Relaxed structures from a DFT study of a free-standing (011) film of 5 cation layers cut from polar orthorhombic (Pca21) Hf0.5Zr0.5O2; polar axis c, Hf and Zr in alternate planes, bare

They can include metastable forms, forms that only their symmetry keeps from distorting, and reference structures, such as a clean host or a free molecule. Many lattices were held, and may come from another functional. Learned potentials proposed many of the starting structures, and made any amorphous part.

A film (5 Hf, 20 O and 5 Zr atoms), relaxed in r2SCAN+rVV10:
30
Lattice="5.2481 0 0 0.0182 7.1418 0 0 0 22" pbc="T T F"
O 4.094 1.655 6.997
O 1.397 1.707 7.086
O 0.948 5.333 7.238
Hf 0.201 0.101 7.366
Zr 0.044 3.376 7.525
O 3.636 4.501 7.484
Hf 2.804 1.647 8.722
O 4.013 6.954 8.735
Zr 2.506 5.324 8.932
O 1.347 0.099 9.019
O 1.627 3.372 9.129
O 4.458 2.737 9.255
O 3.8 5.079 10.533
O 1.192 5.367 10.735
Zr 5.021 7.103 10.722
O 3.233 1.041 10.831
Hf 0.142 3.577 10.88
O 0.701 1.608 11.341
O 3.972 3.297 12.301
Hf 2.764 5.169 12.506
O 4.485 6.413 12.592
O 1.291 3.674 12.66
Zr 2.461 1.762 12.817
O 1.822 6.894 13.051
O 3.898 1.452 14.229
Zr 5.026 3.522 14.218
Hf 0.17 7.109 14.226
O 3.252 4.477 14.29
O 1.111 1.806 14.456
O 0.398 5.296 15.003

A film (5 Hf, 20 O and 5 Zr atoms), relaxed in r2SCAN+rVV10:
30
Lattice="5.2481 0 0 0.0182 7.1418 0 0 0 21.5" pbc="T T F"
O 4.093 1.636 6.984
O 1.38 1.704 7.037
O 0.947 5.336 7.174
Hf 0.212 0.086 7.36
Zr 0.052 3.424 7.469
O 3.637 4.562 7.46
Hf 2.8 1.668 8.64
O 4.059 6.951 8.786
O 1.413 0.089 8.988
Zr 2.518 5.284 8.99
O 1.61 3.347 9.06
O 4.406 2.862 9.188
O 0.915 5.303 10.526
O 3.587 5.048 10.714
Zr 5.057 7.059 10.681
O 3.259 1.244 10.751
Hf 0.06 3.521 10.847
O 0.664 1.597 11.25
O 1.582 3.48 12.549
O 4.158 3.404 12.574
O 4.227 6.752 12.561
Zr 2.685 1.524 12.687
O 1.651 6.821 12.7
Hf 2.843 5.132 12.976
Zr 0.204 3.319 14.139
Hf 0.202 6.906 14.128
O 4.093 1.48 14.272
O 1.315 1.585 14.405
O 1.378 5.081 14.505
O 4.153 5.141 14.516

A film (5 Hf, 20 O and 5 Zr atoms), relaxed in r2SCAN+rVV10:
30
Lattice="5.2481 0 0 0.0182 7.1418 0 0 0 21.9" pbc="T T F"
O 3.719 7.022 6.985
O 1.188 7.066 7.077
O 1.563 3.51 7.243
Zr 2.366 5.427 7.334
Hf 2.493 1.588 7.537
O 4.115 2.747 7.509
Zr 5.01 7.007 8.715
O 3.797 5.165 8.751
Hf 0.052 3.543 8.935
O 1.193 5.422 8.999
O 0.91 1.615 9.094
O 3.308 0.931 9.242
O 4.015 3.29 10.527
O 1.381 3.595 10.711
Hf 2.786 5.284 10.701
Zr 2.397 1.787 10.871
O 4.532 6.394 10.865
O 1.812 6.925 11.314
O 3.787 1.488 12.328
O 1.21 1.824 12.65
Zr 5.011 3.382 12.593
O 3.258 4.628 12.57
Hf 0.077 7.094 12.769
O 0.681 5.135 13.077
Hf 2.717 1.635 14.163
O 3.87 6.842 14.206
O 4.469 2.717 14.322
Zr 2.368 5.287 14.251
O 1.386 0.016 14.457
O 2.057 3.432 14.915

A film (5 Hf, 20 O and 5 Zr atoms), relaxed in r2SCAN+rVV10:
30
Lattice="5.2481 0 0 0.0182 7.1418 0 0 0 22.6" pbc="T T F"
O 5.149 1.194 6.986
Zr 4.498 2.962 7.79
O 3.668 5.029 7.753
Hf 5.064 6.587 7.897
O 2.739 2.226 7.95
O 0.92 4.885 8.041
O 1.192 0.002 9.358
Zr 2.404 5.312 9.405
O 3.835 7.06 9.4
O 4.532 2.645 9.733
Hf 2.512 1.6 9.917
O 1.911 3.473 10.159
O 3.929 5.102 11.026
Zr 5.075 7.039 11.229
Hf 0.206 3.635 11.352
O 1.295 5.509 11.374
O 0.938 1.569 11.573
O 3.395 0.994 11.678
O 4.071 3.268 12.814
Hf 2.841 5.161 13.003
O 1.335 3.653 13.157
O 4.604 6.328 13.18
Zr 2.564 1.81 13.52
O 1.943 6.895 13.698
Zr 5.098 3.529 14.747
O 4.003 1.448 14.841
O 3.256 4.341 14.793
Hf 0.258 7.067 14.799
O 1.165 1.822 15.046
O 0.406 5.277 15.614

A film (5 Hf, 20 O and 5 Zr atoms), relaxed in r2SCAN+rVV10:
30
Lattice="5.2481 0 0 0.0182 7.1418 0 0 0 22" pbc="T T F"
O 3.272 3.333 6.993
O 1.117 7.1 7.441
Zr 2.472 4.978 7.747
O 3.573 6.904 7.688
Hf 2.374 1.626 7.823
O 1.034 3.32 7.873
Zr 5.098 6.932 9.033
O 3.817 1.78 9.323
O 3.882 4.889 9.282
O 1.249 5.307 9.485
O 1.181 1.412 9.57
Hf 0.187 3.358 9.723
O 1.75 3.377 11.075
Hf 2.801 5.176 11.097
O 4.316 6.897 11.114
Zr 2.703 1.461 11.156
O 4.289 3.426 11.414
O 1.829 6.877 11.57
O 0.835 1.612 13.085
O 3.537 1.554 13.064
O 3.491 5.17 13.064
O 0.771 5.113 13.202
Hf 4.939 6.933 13.304
Zr 4.875 3.356 13.466
Hf 2.206 1.561 14.586
Zr 2.218 5.171 14.62
O 3.506 3.347 14.936
O 3.557 6.939 14.862
O 1.064 6.974 14.912
O 1.076 3.314 15.007
